Relaxed structures: P42/nmc HfO2(100) on Pm-3m BaSnO3(110)

4 cells of HfO2(100) on 3 of BaSnO3(110), with [010] along [1-11]; the film is strained by +0.2% and −2.0% in the plane and +0.5% along its normal. The learned potential PET-MAD placed the film on the substrate, for up to three pairs of terminations. DFT then relaxed up to 6 Å on each side of the interface, with the rest of the substrate held and the rest of the film rigid, and the same atoms of each slab alone.

The interface (21 Ba, 44 Hf, 151 O and 21 Sn atoms), relaxed in r2SCAN+rVV10:
237
Lattice="4.1233 5.8312 0 -8.2465 5.8312 0 0 0 53.76" pbc="T T F"
O -6.184 4.471 7.106
O -2.061 4.47 7.106
O 2.063 4.471 7.106
Ba -4.122 5.684 8.114
Ba 0.001 5.684 8.114
Ba -4.122 11.515 8.114
O 0.001 2.621 8.258
O -4.122 8.452 8.258
O 0.001 8.452 8.258
Sn -2.06 2.974 8.355
Sn 2.063 2.974 8.355
Sn -2.06 8.805 8.355
O -6.185 7.136 9.553
O -2.061 7.136 9.553
O 2.062 7.136 9.553
O -2.065 4.23 9.926
O 2.058 4.23 9.926
O -2.065 10.061 9.926
O -0.001 0.017 11.185
Ba -0.002 2.889 11.236
Sn -6.185 5.826 11.189
O -4.124 5.848 11.185
Sn -2.062 5.826 11.189
O -0.001 5.848 11.185
Sn 2.061 5.826 11.189
Ba -4.126 8.72 11.236
Ba -0.003 8.72 11.236
O -2.062 1.458 12.658
O -6.185 4.373 12.658
O -2.062 4.373 12.658
O 2.062 4.373 12.658
O -6.185 7.289 12.658
O -2.062 7.289 12.658
Ba 0 0 14.116
O -4.123 2.916 14.116
Sn -2.062 2.916 14.116
O 0 2.916 14.116
Sn 2.062 2.916 14.116
Ba -4.123 5.831 14.116
Ba 0 5.831 14.116
O -4.123 8.747 14.116
Sn -2.062 8.747 14.116
O -2.062 1.458 15.574
O -6.185 4.373 15.574
O -2.062 4.373 15.574
O 2.062 4.373 15.574
O -6.185 7.289 15.574
O -2.062 7.289 15.574
O 0 0 17.032
Ba -4.123 2.916 17.032
Ba 0 2.916 17.032
Sn -6.185 5.831 17.032
O -4.123 5.831 17.032
Sn -2.062 5.831 17.032
O 0 5.831 17.032
Sn 2.062 5.831 17.032
Ba -4.123 8.747 17.032
O -2.062 1.458 18.489
O -6.185 4.373 18.489
O -2.062 4.373 18.489
O 2.062 4.373 18.489
O -6.185 7.289 18.489
O -2.062 7.289 18.489
Ba 0 0 19.947
O -4.123 2.916 19.947
Sn -2.062 2.916 19.947
O 0 2.916 19.947
Sn 2.062 2.916 19.947
Ba -4.123 5.831 19.947
Ba 0 5.831 19.947
O -4.123 8.747 19.947
Sn -2.062 8.747 19.947
O -2.062 1.458 21.405
O -6.185 4.373 21.405
O -2.062 4.373 21.405
O 2.062 4.373 21.405
O -6.185 7.289 21.405
O -2.062 7.289 21.405
Ba -4.187 8.753 22.74
Sn -6.195 5.851 22.819
O 0.011 5.894 22.825
O -4.132 11.602 22.847
Ba -4.036 2.885 22.854
Ba -0.018 2.925 22.894
Sn -2.043 5.772 22.882
O -4.122 5.851 22.881
Sn 2.057 5.853 22.924
O 1.923 4.323 24.246
O -2.023 4.234 24.274
O -6.104 4.387 24.262
O -6.321 7.309 24.288
O -1.874 1.397 24.524
O -2.02 7.004 24.482
O -4.102 8.566 25.346
Sn -2.079 8.662 25.495
Ba -4.359 5.868 25.736
O -0.005 8.495 25.699
Ba -8.044 5.873 25.779
Sn -6.074 8.854 25.75
Sn -2.11 2.968 25.987
Ba -0.031 5.774 26.136
O -0.011 3.124 26.252
O 2.546 4.583 26.988
O -2.473 4.71 27.057
O -6.311 7.557 27.216
O -2.215 9.435 27.213
O -1.549 1.615 27.671
Hf 0.401 2.396 28.447
O -1.136 6.509 28.519
O -5.281 5.162 28.698
Hf 2.587 5.536 28.734
O 0.711 4.505 28.822
O -7.872 6.184 28.849
O -3.472 7.532 28.788
Hf -1.445 8.53 28.822
Hf -3.3 5.415 28.85
O -3.591 3.255 28.954
O -6.415 7.809 30.132
Hf -0.331 5.562 30.239
O -0.589 2.856 30.31
Hf -6.442 5.65 30.328
O -4.924 10.279 30.288
O 1.691 6.419 30.375
Hf -4.449 8.316 30.391
O -2.433 9.303 30.409
O -2.254 4.846 30.514
Hf -2.656 2.675 30.653
O -4.455 6.188 30.701
O -0.501 7.569 30.73
O 0.344 0.532 32.019
O 0.303 4.913 32.123
Hf 0.444 2.618 32.211
Hf 2.562 5.484 32.249
O -3.723 3.516 32.258
O -5.869 4.921 32.319
O -3.726 8.003 32.258
Hf -1.579 8.496 32.313
O -1.701 1.977 32.392
O 2.318 3.46 32.434
Hf -3.558 5.57 32.401
O -1.8 6.46 32.566
Hf -2.59 2.63 34.087
O -0.332 3.225 34.087
O -2.398 4.682 34.088
Hf -6.713 5.546 34.087
Hf -0.528 5.546 34.087
O -4.455 6.141 34.087
O 1.729 6.141 34.087
O -6.521 7.598 34.088
O -0.336 7.598 34.088
Hf -4.651 8.461 34.087
O -2.394 9.056 34.087
O -4.459 10.514 34.088
O 0.309 0.577 35.88
O -1.755 2.036 35.879
Hf 0.499 2.629 35.878
O -3.815 3.492 35.88
O 2.37 3.492 35.88
O -5.878 4.951 35.879
O 0.307 4.952 35.879
Hf -3.624 5.544 35.878
Hf 2.561 5.544 35.878
O -1.753 6.408 35.88
O -3.817 7.867 35.879
Hf -1.563 8.46 35.878
Hf -2.59 2.63 37.669
O -0.332 3.225 37.669
O -2.398 4.682 37.671
Hf -6.713 5.546 37.669
Hf -0.528 5.546 37.669
O -4.455 6.141 37.669
O 1.729 6.141 37.669
O -6.521 7.598 37.671
O -0.336 7.598 37.671
Hf -4.651 8.461 37.669
O -2.394 9.056 37.669
O -4.459 10.514 37.671
O 0.309 0.577 39.463
O -1.755 2.036 39.462
Hf 0.499 2.629 39.461
O -3.815 3.492 39.463
O 2.37 3.492 39.463
O -5.878 4.951 39.462
O 0.307 4.952 39.462
Hf -3.624 5.544 39.461
Hf 2.561 5.544 39.461
O -1.753 6.408 39.463
O -3.817 7.867 39.462
Hf -1.563 8.46 39.461
Hf -2.59 2.63 41.252
O -0.332 3.225 41.252
O -2.398 4.682 41.254
Hf -6.713 5.546 41.252
Hf -0.528 5.546 41.252
O -4.455 6.141 41.252
O 1.729 6.141 41.252
O -6.521 7.598 41.254
O -0.336 7.598 41.254
Hf -4.651 8.461 41.252
O -2.394 9.056 41.252
O -4.459 10.514 41.254
O 0.294 0.591 42.95
Hf 0.541 2.601 42.947
O -3.83 3.507 42.95
O 2.355 3.507 42.95
Hf -3.582 5.517 42.947
Hf 2.603 5.517 42.947
O -1.768 6.423 42.95
Hf -1.521 8.432 42.947
O -1.762 2.054 43.092
O -5.885 4.969 43.092
O 0.3 4.969 43.092
O -3.823 7.885 43.092
O -0.162 3.106 44.863
O -2.203 4.547 44.889
O -4.286 6.022 44.863
O 1.899 6.022 44.863
O -6.326 7.462 44.889
O -0.141 7.462 44.889
O -2.224 8.938 44.863
O -4.264 10.378 44.889
Hf -2.279 2.414 45.124
Hf -6.403 5.33 45.124
Hf -0.218 5.33 45.124
Hf -4.341 8.245 45.124
Hf 0.85 2.389 46.435
Hf -3.274 5.305 46.435
Hf 2.911 5.305 46.435
Hf -1.212 8.22 46.435
O -1.228 1.672 46.695
O -5.351 4.588 46.695
O 0.834 4.587 46.695
O -3.289 7.503 46.695
O -3.385 3.195 46.758
O -7.508 6.111 46.758
O -1.323 6.111 46.758
O -5.446 9.027 46.758

The strained slab of P42/nmc HfO2(100) alone (44 Hf and 88 O atoms), relaxed in r2SCAN+rVV10:
132
Lattice="4.1233 5.8312 0 -8.2465 5.8312 0 0 0 32" pbc="T T F"
O -3.558 3.537 6.929
O -7.68 6.452 6.929
O -1.495 6.452 6.929
O -5.619 9.368 6.929
O -1.402 2.014 6.982
O -5.525 4.929 6.982
O 0.659 4.93 6.982
O -3.464 7.845 6.982
Hf 0.672 2.733 7.244
Hf -3.452 5.649 7.244
Hf 2.733 5.649 7.244
Hf -1.39 8.565 7.244
Hf -2.459 2.761 8.553
Hf -6.583 5.676 8.553
Hf -0.398 5.676 8.553
Hf -4.521 8.592 8.553
O -0.348 3.455 8.804
O -2.387 4.896 8.794
O -4.471 6.371 8.804
O 1.714 6.371 8.804
O -6.511 7.811 8.795
O -0.326 7.812 8.795
O -2.41 9.286 8.804
O -4.449 10.727 8.795
O -1.931 2.391 10.58
O -6.054 5.306 10.58
O 0.13 5.306 10.579
O -3.993 8.222 10.579
O 0.124 0.931 10.717
Hf 0.368 2.943 10.716
O -3.999 3.847 10.718
O 2.186 3.846 10.717
Hf -3.755 5.859 10.717
Hf 2.43 5.859 10.716
O -1.937 6.762 10.717
Hf -1.693 8.775 10.716
Hf -2.765 2.974 12.415
O -0.508 3.569 12.415
O -2.573 5.026 12.417
Hf -6.888 5.89 12.415
Hf -0.703 5.89 12.415
O -4.631 6.485 12.415
O 1.554 6.485 12.415
O -6.697 7.942 12.417
O -0.512 7.942 12.417
Hf -4.827 8.805 12.415
O -2.569 9.4 12.415
O -4.635 10.857 12.417
O 0.133 0.921 14.208
O -1.931 2.38 14.207
Hf 0.323 2.973 14.206
O -3.99 3.836 14.208
O 2.195 3.836 14.208
O -6.054 5.295 14.207
O 0.131 5.295 14.207
Hf -3.8 5.888 14.206
Hf 2.385 5.888 14.206
O -1.929 6.752 14.208
O -3.992 8.211 14.207
Hf -1.738 8.804 14.206
Hf -2.765 2.974 15.998
O -0.508 3.569 15.998
O -2.573 5.026 15.999
Hf -6.888 5.89 15.998
Hf -0.703 5.89 15.998
O -4.631 6.485 15.998
O 1.554 6.485 15.998
O -6.697 7.942 15.999
O -0.512 7.942 15.999
Hf -4.827 8.805 15.998
O -2.569 9.4 15.998
O -4.635 10.857 15.999
O 0.133 0.921 17.791
O -1.931 2.38 17.79
Hf 0.323 2.973 17.789
O -3.99 3.836 17.791
O 2.195 3.836 17.791
O -6.054 5.295 17.79
O 0.131 5.295 17.79
Hf -3.8 5.888 17.789
Hf 2.385 5.888 17.789
O -1.929 6.752 17.791
O -3.992 8.211 17.79
Hf -1.738 8.804 17.789
Hf -2.765 2.974 19.581
O -0.508 3.569 19.581
O -2.573 5.026 19.582
Hf -6.888 5.89 19.581
Hf -0.703 5.89 19.581
O -4.631 6.485 19.581
O 1.554 6.485 19.581
O -6.697 7.942 19.582
O -0.512 7.942 19.582
Hf -4.827 8.805 19.581
O -2.569 9.4 19.581
O -4.635 10.857 19.582
O 0.118 0.935 21.278
Hf 0.365 2.945 21.275
O -4.005 3.851 21.278
O 2.18 3.851 21.278
Hf -3.758 5.861 21.275
Hf 2.427 5.861 21.275
O -1.944 6.767 21.278
Hf -1.696 8.777 21.275
O -1.937 2.397 21.421
O -6.061 5.313 21.421
O 0.124 5.313 21.421
O -3.999 8.229 21.421
O -0.338 3.45 23.192
O -2.378 4.891 23.218
O -4.461 6.366 23.192
O 1.724 6.366 23.192
O -6.501 7.806 23.218
O -0.317 7.806 23.218
O -2.4 9.282 23.192
O -4.44 10.722 23.218
Hf -2.455 2.758 23.453
Hf -6.578 5.674 23.453
Hf -0.394 5.674 23.453
Hf -4.517 8.589 23.453
Hf 0.674 2.733 24.764
Hf -3.449 5.649 24.764
Hf 2.735 5.649 24.764
Hf -1.388 8.564 24.764
O -1.403 2.016 25.023
O -5.527 4.931 25.023
O 0.658 4.931 25.023
O -3.465 7.847 25.023
O -3.56 3.539 25.086
O -7.684 6.455 25.086
O -1.499 6.455 25.086
O -5.622 9.37 25.086
